Relaxed crystal structures

Pd(IO3)2 (Pbca), relaxed in r2SCAN+rVV10:
{"group": "Pbca", "cell": {"a": 5.858, "b": 5.947, "c": 14.876}, "sites": [["Pd", "4a", 0, 0, 0], ["I", "8c", 0.0355, 0.076, 0.3482], ["O", "8c", 0.1178, 0.6764, 0.6054], ["O", "8c", 0.1849, -0.0138, 0.4495], ["O", "8c", 0.2429, 0.7216, 0.2853]]}
